Relaxed structures: Pbam Ti9Se2(010) on I4/mmm TaNi2(112)

4 cells of Ti9Se2(010) on 5 of TaNi2(112), with [10-2] along [3-51]; the film is strained by +3.4% and +2.1% in the plane and −2.5% along its normal. The learned potential PET-MAD placed the film on the substrate, for up to three pairs of terminations. DFT then relaxed up to 6 Å on each side of the interface, with the rest of the substrate held and the rest of the film rigid, and the same atoms of each slab alone.

The interface (60 Ni, 16 Se, 30 Ta and 72 Ti atoms), relaxed in r2SCAN+rVV10:
178
Lattice="-8.8666 4.4888 0 -4.4333 -8.9776 0 0 0 38.4" pbc="T T F"
Ta -4.437 -6.884 6.609
Ta -8.87 -2.395 6.609
Ta -4.437 -2.395 6.609
Ta -8.87 2.094 6.609
Ta -4.437 2.094 6.609
Ni -6.654 -5.862 7.144
Ni -11.087 -1.374 7.144
Ni -6.654 -1.373 7.144
Ni -2.22 -1.374 7.144
Ni -6.654 3.115 7.144
Ni -8.87 -4.642 7.684
Ni -4.437 -4.642 7.684
Ni -8.87 -0.153 7.684
Ni -4.436 -0.153 7.684
Ni -8.87 4.336 7.684
Ta -11.088 -3.529 8.348
Ta -6.654 -3.529 8.348
Ta -2.221 -3.529 8.348
Ta -6.654 0.96 8.348
Ta -2.221 0.96 8.348
Ni -4.445 -6.868 9.02
Ni -8.878 -2.379 9.02
Ni -4.445 -2.379 9.02
Ni -8.878 2.11 9.02
Ni -4.445 2.11 9.02
Ni -6.66 -5.74 9.683
Ni -11.094 -1.252 9.683
Ni -6.66 -1.251 9.683
Ni -2.227 -1.252 9.683
Ni -6.66 3.237 9.683
Ta -8.87 -4.606 10.323
Ta -4.436 -4.606 10.323
Ta -8.87 -0.117 10.323
Ta -4.436 -0.117 10.323
Ta -8.87 4.371 10.323
Ni -11.082 -3.473 10.924
Ni -6.648 -3.473 10.924
Ni -2.215 -3.473 10.924
Ni -6.648 1.015 10.924
Ni -2.215 1.015 10.924
Ni -4.43 -6.83 11.598
Ni -8.863 -2.341 11.598
Ni -4.43 -2.341 11.598
Ni -8.863 2.148 11.598
Ni -4.43 2.148 11.598
Ta -6.641 -5.705 12.223
Ta -11.093 -1.209 12.234
Ta -6.64 -1.184 12.19
Ta -2.217 -1.2 12.221
Ta -6.646 3.301 12.231
Ni -8.856 -4.584 12.888
Ni -8.864 -0.07 12.887
Ni -4.436 -0.096 12.944
Ni -8.874 4.392 12.94
Ni -4.42 -4.604 13.008
Ni -6.616 -3.391 13.395
Ni -11.087 -3.413 13.515
Ni -2.2 -3.411 13.457
Ni -6.651 1.129 13.456
Ni -2.209 1.067 13.503
Ta -8.869 -2.304 14.135
Ta -4.431 -6.849 14.241
Ta -4.425 -2.302 14.228
Ta -8.847 2.18 14.209
Ta -4.429 2.16 14.209
Ni -6.631 -1.063 14.623
Ni -6.617 -5.663 14.708
Ni -2.191 -1.13 14.719
Ni -11.055 -5.596 14.754
Ni -11.09 -1.176 14.773
Ni -8.86 -4.49 15.45
Ni -8.858 -0.054 15.494
Ni -4.446 -0.127 15.648
Ni -8.871 4.405 15.596
Ni -4.433 -4.723 15.77
Ta -6.62 -3.355 15.879
Ta -2.277 -3.474 15.952
Ta -11.071 -3.348 16.146
Ta -6.642 1.137 16.093
Ta -2.233 1.063 16.102
Ni -8.804 -2.227 16.606
Ni -4.528 2.29 16.706
Ni -8.907 2.076 16.802
Ni -4.556 -2.425 16.932
Ni -4.494 -6.849 16.989
Ni -6.622 -1.137 17.007
Ni -6.636 -5.417 17.107
Ni -2.397 -1.288 17.096
Ni -7.002 3.489 17.175
Ni -11.148 -1.089 17.339
Ti -8.371 -0.036 18.242
Ti -0.263 -0.458 18.304
Ti -4.423 -4.372 18.418
Se -1.696 -3.184 18.543
Se -8.441 -5.543 18.694
Ti -7.129 -3.186 18.665
Se -9.627 -2.262 18.754
Se -2.846 0.215 18.752
Ti -5.459 -0.674 18.935
Ti -5.997 -6.596 18.978
Ti -6.627 2.335 19.131
Ti -12.169 -2.885 19.226
Ti -3.083 -1.88 20.203
Ti -9.793 -4.189 20.347
Ti -10.915 -0.616 20.268
Ti -4.226 1.532 20.411
Ti -9.118 1.718 20.742
Ti -8.05 -1.635 20.845
Ti -6.974 -4.968 20.95
Ti -1.318 0.569 20.923
Ti -5.583 -2.732 21.091
Ti -4.524 -5.949 21.306
Ti -12.245 -5 21.264
Ti -6.703 0.652 21.257
Ti -10.039 -6.081 22.336
Ti -3.389 -3.749 22.348
Ti -11.145 -2.681 22.258
Ti -4.495 -0.5 22.277
Ti -1.746 -1.415 22.647
Ti -9.52 -0.252 22.648
Ti -7.239 -6.99 22.689
Ti -8.404 -3.628 22.682
Ti -4.786 -8.031 23.515
Ti -5.894 -4.664 23.515
Ti -7.002 -1.298 23.515
Ti -8.111 2.069 23.515
Se -8.433 -5.518 24.446
Se -1.783 -3.274 24.446
Se -9.541 -2.152 24.446
Se -2.891 0.093 24.446
Ti -3.181 -5.601 24.595
Ti -10.94 -4.479 24.595
Ti -4.29 -2.234 24.595
Ti -5.398 1.132 24.595
Ti -6.5 -6.719 25.838
Ti -7.608 -3.352 25.838
Ti -0.958 -1.108 25.838
Ti -8.716 0.015 25.838
Se -4.002 -7.763 25.987
Se -5.11 -4.396 25.987
Se -6.218 -1.03 25.987
Se -7.327 2.337 25.987
Ti -9.225 -5.796 26.915
Ti -2.575 -3.552 26.915
Ti -10.333 -2.429 26.915
Ti -3.683 -0.185 26.915
Ti -3.969 -5.884 27.735
Ti -11.727 -4.762 27.735
Ti -5.077 -2.518 27.735
Ti -6.186 0.849 27.735
Ti -5.543 -8.28 28.161
Ti -6.651 -4.913 28.161
Ti -7.759 -1.546 28.161
Ti -8.868 1.82 28.161
Ti -7.889 -7.203 29.062
Ti -8.997 -3.837 29.062
Ti -2.347 -1.592 29.062
Ti -10.105 -0.47 29.062
Ti -3.645 -3.904 29.635
Ti -11.404 -2.782 29.635
Ti -4.754 -0.537 29.635
Ti -5.862 2.829 29.635
Ti -5.278 -6.32 30.146
Ti -6.386 -2.954 30.146
Ti -7.494 0.413 30.146
Ti -8.603 3.78 30.146
Ti -7.777 -5.296 30.943
Ti -8.885 -1.93 30.943
Ti -2.235 0.315 30.943
Ti -9.993 1.437 30.943
Ti -10.407 -4.318 31.618
Ti -3.757 -2.073 31.618
Ti -11.515 -0.951 31.618
Ti -4.865 1.293 31.618
Se -3.987 -7.757 31.872
Se -5.095 -4.39 31.872
Se -6.204 -1.024 31.872
Se -7.312 2.343 31.872

The strained slab of Pbam Ti9Se2(010) alone (16 Se and 72 Ti atoms), relaxed in r2SCAN+rVV10:
88
Lattice="-8.8666 4.4888 0 -4.4333 -8.9776 0 0 0 26.88" pbc="T T F"
Se -8.381 -5.488 6.688
Se -1.731 -3.241 6.688
Se -9.491 -2.12 6.687
Se -2.838 0.125 6.689
Ti -5.973 -6.548 6.976
Ti -7.084 -3.183 6.975
Ti -8.191 0.184 6.976
Ti -9.298 3.551 6.976
Ti -4.454 -4.164 7.612
Ti -12.211 -3.042 7.612
Ti -5.563 -0.8 7.613
Ti -6.67 2.567 7.613
Ti -9.675 -4.054 8.478
Ti -3.026 -1.809 8.478
Ti -10.784 -0.686 8.478
Ti -4.134 1.557 8.478
Ti -6.85 -4.97 8.987
Ti -7.958 -1.604 8.986
Ti -1.308 0.641 8.989
Ti -9.066 1.763 8.988
Ti -4.405 -6.015 9.603
Ti -12.163 -4.894 9.602
Ti -5.514 -2.649 9.604
Ti -6.622 0.717 9.603
Ti -9.887 -5.995 10.474
Ti -3.237 -3.751 10.474
Ti -10.995 -2.629 10.473
Ti -4.345 -0.384 10.475
Ti -7.183 -6.954 10.87
Ti -8.291 -3.587 10.87
Ti -1.641 -1.343 10.87
Ti -9.399 -0.221 10.87
Ti -4.703 -7.99 11.737
Ti -5.811 -4.623 11.737
Ti -6.919 -1.257 11.737
Ti -8.028 2.11 11.737
Se -8.35 -5.478 12.668
Se -1.7 -3.233 12.668
Se -9.458 -2.111 12.668
Se -2.808 0.133 12.668
Ti -3.098 -5.56 12.817
Ti -10.857 -4.438 12.817
Ti -4.207 -2.194 12.817
Ti -5.315 1.173 12.817
Ti -6.417 -6.678 14.06
Ti -7.525 -3.311 14.06
Ti -0.875 -1.067 14.06
Ti -8.633 0.055 14.06
Se -3.918 -7.722 14.209
Se -5.027 -4.355 14.209
Se -6.135 -0.989 14.209
Se -7.243 2.378 14.209
Ti -9.142 -5.755 15.136
Ti -2.492 -3.511 15.136
Ti -10.25 -2.389 15.136
Ti -3.6 -0.144 15.136
Ti -3.886 -5.844 15.957
Ti -11.644 -4.721 15.957
Ti -4.994 -2.477 15.957
Ti -6.102 0.89 15.957
Ti -5.46 -8.239 16.382
Ti -6.568 -4.872 16.382
Ti -7.676 -1.505 16.382
Ti -8.784 1.861 16.382
Ti -7.806 -7.162 17.283
Ti -8.914 -3.796 17.283
Ti -2.264 -1.551 17.283
Ti -10.022 -0.429 17.283
Ti -3.562 -3.863 17.856
Ti -11.32 -2.741 17.856
Ti -4.67 -0.496 17.856
Ti -5.779 2.87 17.856
Ti -5.194 -6.28 18.367
Ti -6.303 -2.913 18.367
Ti -7.411 0.454 18.367
Ti -8.52 3.82 18.367
Ti -7.694 -5.256 19.165
Ti -8.802 -1.889 19.165
Ti -2.152 0.355 19.165
Ti -9.91 1.478 19.165
Ti -10.324 -4.277 19.84
Ti -3.674 -2.033 19.84
Ti -11.432 -0.91 19.84
Ti -4.782 1.334 19.84
Se -3.904 -7.716 20.093
Se -5.012 -4.349 20.093
Se -6.121 -0.983 20.093
Se -7.229 2.384 20.093

The interface (60 Ni, 16 Se, 30 Ta and 72 Ti atoms), relaxed in r2SCAN+rVV10:
178
Lattice="-8.8666 4.4888 0 -4.4333 -8.9776 0 0 0 38.4" pbc="T T F"
Ni -8.876 -4.769 6.563
Ni -4.443 -4.769 6.563
Ni -8.876 -0.28 6.563
Ni -4.443 -0.28 6.563
Ni -8.876 4.209 6.563
Ta -11.09 -3.472 6.989
Ta -6.657 -3.472 6.989
Ta -2.224 -3.472 6.989
Ta -6.657 1.017 6.989
Ta -2.224 1.017 6.989
Ni -4.44 -6.939 7.692
Ni -8.873 -2.45 7.692
Ni -4.44 -2.45 7.692
Ni -8.873 2.038 7.692
Ni -4.44 2.038 7.692
Ni -6.655 -5.676 8.084
Ni -11.088 -1.187 8.084
Ni -6.655 -1.187 8.084
Ni -2.222 -1.187 8.084
Ni -6.655 3.302 8.084
Ta -8.871 -4.643 8.91
Ta -4.438 -4.643 8.91
Ta -8.871 -0.154 8.91
Ta -4.438 -0.154 8.91
Ta -8.871 4.335 8.91
Ni -11.088 -3.421 9.424
Ni -6.654 -3.421 9.424
Ni -2.221 -3.421 9.424
Ni -6.654 1.068 9.424
Ni -2.221 1.068 9.424
Ni -4.436 -6.868 10.233
Ni -8.87 -2.379 10.233
Ni -4.436 -2.379 10.233
Ni -8.87 2.11 10.233
Ni -4.436 2.11 10.233
Ta -6.651 -5.691 10.796
Ta -11.084 -1.202 10.796
Ta -6.651 -1.202 10.796
Ta -2.218 -1.202 10.796
Ta -6.651 3.286 10.796
Ni -8.868 -4.593 11.479
Ni -4.435 -4.593 11.479
Ni -8.868 -0.104 11.479
Ni -4.435 -0.104 11.479
Ni -8.868 4.385 11.479
Ni -11.085 -3.406 11.97
Ni -6.633 -3.403 12.027
Ni -2.221 -3.401 12.022
Ni -6.647 1.063 12.031
Ni -2.216 1.083 12.021
Ta -4.439 -6.801 12.752
Ta -8.841 -2.33 12.767
Ta -4.427 -2.322 12.785
Ta -8.862 2.14 12.78
Ta -4.434 2.157 12.756
Ni -6.654 -5.61 13.308
Ni -11.071 -1.121 13.255
Ni -6.639 -1.149 13.349
Ni -2.207 -1.131 13.279
Ni -6.631 3.327 13.274
Ni -8.849 4.39 14.02
Ni -8.844 -4.586 14.145
Ni -4.428 -4.577 14.072
Ni -8.867 -0.144 14.131
Ni -4.403 -0.115 14.127
Ta -11.053 -3.401 14.51
Ta -6.628 -7.836 14.619
Ta -2.224 -3.372 14.641
Ta -6.645 -3.369 14.664
Ta -6.637 1.079 14.655
Ni -4.406 2.207 15.312
Ni -4.418 -6.857 15.445
Ni -8.872 2.066 15.438
Ni -8.829 -2.408 15.514
Ni -4.442 -2.367 15.528
Ni -11.073 -1.104 15.732
Ni -11.082 -5.575 15.771
Ni -2.251 -1.064 15.769
Ni -6.72 -5.549 15.872
Ni -6.562 -1.023 15.997
Ta -8.897 4.319 16.517
Ta -4.429 -4.689 16.592
Ta -4.285 0.096 16.626
Ta -8.871 -0.197 16.651
Ta -8.913 -4.62 16.77
Ni -11.252 -3.289 16.859
Ni -6.719 -3.233 17.126
Ni -6.393 -7.69 17.16
Ni -1.911 -3.044 17.173
Ni -6.994 1.366 17.173
Se -4.961 2.166 18.518
Ti -4.105 -6.9 18.629
Ti -7.32 3.452 18.633
Ti -6.696 -5.656 18.714
Se -2.708 -4.554 18.69
Ti -6.357 -0.379 18.677
Se -3.805 -1.167 18.849
Ti -5.094 -3.392 18.918
Se -10.362 -3.304 18.899
Ti -1.203 -0.359 19.073
Ti -7.873 -2.577 19.179
Ti -8.919 1.098 19.183
Ti -9.047 -4.927 20.306
Ti -3.556 0.905 20.276
Ti -2.442 -2.615 20.425
Ti -10.207 -1.327 20.417
Ti -6.367 1.73 20.862
Ti -4.136 -5.009 20.983
Ti -11.889 -3.826 20.969
Ti -5.275 -1.608 21.004
Ti -5.476 -7.272 21.219
Ti -6.559 -4.001 21.308
Ti -7.686 -0.56 21.312
Ti -8.784 2.832 21.269
Ti -8.794 -2.844 22.335
Ti -2.14 -0.547 22.338
Ti -7.673 -6.216 22.388
Ti -9.876 0.585 22.377
Ti -10.414 -5.251 22.728
Ti -4.879 0.398 22.732
Ti -3.792 -3.002 22.756
Ti -11.537 -1.862 22.762
Ti -5.166 -5.326 23.583
Ti -12.924 -4.204 23.583
Ti -6.274 -1.959 23.583
Ti -7.383 1.407 23.583
Se -2.627 -4.472 24.513
Se -10.385 -3.349 24.513
Se -3.735 -1.105 24.513
Se -4.844 2.262 24.513
Ti -6.77 -7.756 24.662
Ti -7.878 -4.389 24.662
Ti -1.228 -2.145 24.662
Ti -8.987 -1.022 24.662
Ti -3.452 -6.638 25.905
Ti -11.21 -5.516 25.905
Ti -4.56 -3.271 25.905
Ti -5.668 0.095 25.905
Se -5.95 -5.594 26.054
Se -7.058 -2.227 26.054
Se -0.408 0.017 26.054
Se -8.167 1.139 26.054
Ti -8.485 -6.438 26.982
Ti -9.593 -3.072 26.982
Ti -2.943 -0.827 26.982
Ti -10.701 0.295 26.982
Ti -5.983 -7.472 27.802
Ti -7.091 -4.106 27.802
Ti -8.199 -0.739 27.802
Ti -9.308 2.628 27.802
Ti -4.409 -5.077 28.228
Ti -12.167 -3.955 28.228
Ti -5.517 -1.71 28.228
Ti -6.625 1.656 28.228
Ti -9.821 -5.031 29.129
Ti -3.171 -2.787 29.129
Ti -10.929 -1.665 29.129
Ti -4.279 0.58 29.129
Ti -7.415 -6.086 29.702
Ti -8.523 -2.72 29.702
Ti -1.873 -0.475 29.702
Ti -9.631 0.647 29.702
Ti -4.674 -7.036 30.213
Ti -5.782 -3.67 30.213
Ti -6.891 -0.303 30.213
Ti -7.999 3.064 30.213
Ti -3.283 -4.694 31.011
Ti -11.041 -3.571 31.011
Ti -4.391 -1.327 31.011
Ti -5.5 2.04 31.011
Ti -8.411 -4.55 31.685
Ti -1.761 -2.306 31.685
Ti -9.52 -1.183 31.685
Ti -2.87 1.061 31.685
Se -5.965 -5.6 31.939
Se -7.073 -2.233 31.939
Se -0.423 0.011 31.939
Se -8.181 1.133 31.939

The interface (60 Ni, 16 Se, 30 Ta and 72 Ti atoms), relaxed in r2SCAN+rVV10:
178
Lattice="-8.8666 4.4888 0 -4.4333 -8.9776 0 0 0 38.4" pbc="T T F"
Ni -6.667 -5.793 6.509
Ni -11.1 -1.304 6.509
Ni -6.667 -1.304 6.509
Ni -2.233 -1.304 6.509
Ni -6.667 3.184 6.509
Ni -8.875 -4.638 6.905
Ni -4.442 -4.638 6.905
Ni -8.875 -0.149 6.905
Ni -4.442 -0.149 6.905
Ni -8.875 4.34 6.905
Ta -11.087 -3.522 7.557
Ta -6.653 -3.522 7.557
Ta -2.22 -3.522 7.557
Ta -6.653 0.967 7.557
Ta -2.22 0.967 7.557
Ni -4.434 -6.804 7.918
Ni -8.867 -2.315 7.918
Ni -4.434 -2.315 7.918
Ni -8.867 2.174 7.918
Ni -4.434 2.174 7.918
Ni -6.649 -5.825 8.908
Ni -11.082 -1.336 8.908
Ni -6.649 -1.336 8.908
Ni -2.215 -1.336 8.908
Ni -6.649 3.153 8.908
Ta -8.868 -4.597 9.35
Ta -4.435 -4.597 9.35
Ta -8.868 -0.108 9.35
Ta -4.435 -0.108 9.35
Ta -8.868 4.381 9.35
Ni -11.088 -3.539 10.089
Ni -6.655 -3.54 10.089
Ni -2.221 -3.54 10.089
Ni -6.655 0.949 10.089
Ni -2.221 0.949 10.089
Ni -4.437 -6.815 10.591
Ni -8.87 -2.326 10.591
Ni -4.437 -2.326 10.591
Ni -8.87 2.163 10.591
Ni -4.437 2.163 10.591
Ta -6.651 -5.717 11.352
Ta -11.084 -1.228 11.352
Ta -6.651 -1.228 11.352
Ta -2.218 -1.228 11.352
Ta -6.651 3.261 11.352
Ni -8.864 -4.566 11.916
Ni -4.423 -4.531 11.879
Ni -8.868 -0.066 11.876
Ni -4.438 -0.052 11.915
Ni -8.87 4.43 11.892
Ni -2.216 -3.465 12.579
Ni -2.234 1.047 12.632
Ni -11.09 -3.492 12.677
Ni -6.629 -3.487 12.689
Ni -6.673 0.964 12.751
Ta -4.435 -6.792 13.186
Ta -8.868 -2.338 13.206
Ta -4.459 -2.273 13.244
Ta -8.847 2.175 13.188
Ta -4.483 2.144 13.252
Ni -2.194 -1.135 13.84
Ni -6.698 -5.707 13.93
Ni -6.683 -1.25 13.973
Ni -6.67 3.199 14.032
Ni -11.094 -1.233 14.095
Ni -4.528 -4.515 14.373
Ni -8.826 -0.027 14.386
Ni -8.858 4.461 14.418
Ni -8.89 -4.584 14.505
Ni -4.457 -0.065 14.555
Ta -2.243 -3.323 15.046
Ta -2.22 1.088 15.148
Ta -11.098 -3.504 15.203
Ta -6.635 -3.468 15.25
Ta -6.737 0.999 15.408
Ni -4.429 -6.768 15.73
Ni -8.904 -2.331 15.691
Ni -8.895 2.256 15.799
Ni -4.475 2.186 15.876
Ni -4.532 -2.237 15.999
Ni -2.326 -1.102 16.279
Ni -6.584 -5.666 16.438
Ni -6.656 -1.184 16.477
Ni -6.586 3.308 16.58
Ta -3.91 -4.519 16.783
Ta -9.486 -0.229 16.777
Ta -0.058 0.029 17.023
Ta -8.865 -4.557 17.082
Ni -11.244 -2.088 17.239
Ta -4.474 0.054 17.189
Ti -7.957 2.429 18.33
Ti -5.995 -3.84 18.415
Ti -4.739 -6.625 18.482
Se -2.066 -0.644 18.556
Se -7.283 -6.071 18.694
Se -8.259 -2.627 18.718
Ti -6.991 -0.312 18.697
Ti -11.174 -3.858 18.924
Ti -4.292 -1.855 19.146
Se -9.56 0.631 19.106
Ti -5.435 2.144 19.061
Ti -3.223 -4.628 19.403
Ti -8.59 -4.603 20.335
Ti -3.041 0.96 20.274
Ti -0.268 0.042 20.373
Ti -1.902 -2.259 20.539
Ti -9.661 -1.466 20.455
Ti -5.79 -5.557 20.878
Ti -6.845 -2.28 20.894
Ti -7.846 1.115 20.978
Ti -5.452 -0.015 21.212
Ti -11.149 -5.412 21.353
Ti -12.218 -2.317 21.363
Ti -4.381 -3.22 21.537
Ti -8.822 -6.66 22.275
Ti -10.992 0.03 22.387
Ti -9.873 -3.265 22.453
Ti -3.291 -0.937 22.459
Ti -6.018 -7.604 22.662
Ti -7.164 -4.213 22.737
Ti -9.309 2.568 22.744
Ti -8.244 -0.852 22.763
Ti -4.638 -5.237 23.585
Ti -12.396 -4.115 23.585
Ti -5.746 -1.87 23.585
Ti -6.854 1.496 23.585
Se -7.176 -6.091 24.515
Se -8.285 -2.725 24.515
Se -1.635 -0.48 24.515
Se -9.393 0.642 24.515
Ti -9.683 -5.052 24.665
Ti -3.033 -2.807 24.665
Ti -10.791 -1.685 24.665
Ti -4.141 0.559 24.665
Ti -5.243 -7.292 25.907
Ti -6.352 -3.925 25.907
Ti -7.46 -0.558 25.907
Ti -8.568 2.808 25.907
Se -3.853 -4.969 26.056
Se -11.612 -3.847 26.056
Se -4.962 -1.603 26.056
Se -6.07 1.764 26.056
Ti -7.968 -6.369 26.984
Ti -9.077 -3.002 26.984
Ti -2.427 -0.758 26.984
Ti -10.185 0.364 26.984
Ti -10.471 -5.335 27.805
Ti -3.821 -3.091 27.805
Ti -11.579 -1.969 27.805
Ti -4.929 0.276 27.805
Ti -5.394 -5.486 28.23
Ti -13.153 -4.364 28.23
Ti -6.503 -2.119 28.23
Ti -7.611 1.247 28.23
Ti -6.632 -7.776 29.131
Ti -7.74 -4.41 29.131
Ti -1.091 -2.165 29.131
Ti -8.849 -1.043 29.131
Ti -2.389 -4.477 29.704
Ti -10.147 -3.354 29.704
Ti -3.497 -1.11 29.704
Ti -4.605 2.257 29.704
Ti -4.021 -6.893 30.215
Ti -5.13 -3.527 30.215
Ti -6.238 -0.16 30.215
Ti -7.346 3.207 30.215
Ti -6.52 -5.87 31.013
Ti -7.629 -2.503 31.013
Ti -0.979 -0.259 31.013
Ti -8.737 0.864 31.013
Ti -9.15 -4.891 31.687
Ti -2.5 -2.646 31.687
Ti -10.258 -1.524 31.687
Ti -3.609 0.72 31.687
Se -3.839 -4.963 31.941
Se -11.597 -3.841 31.941
Se -4.947 -1.597 31.941
Se -6.055 1.77 31.941
